Relaxed crystal structures

Zr2AlN (P63/mmc), relaxed in PBEsol:
{"group": "P6_3/mmc", "cell": {"a": 3.221, "c": 14.321}, "sites": [["Zr", "4f", "1/3", "2/3", 0.5881], ["Al", "2c", "1/3", "2/3", 0.25], ["N", "2a", 0, 0, 0]]}
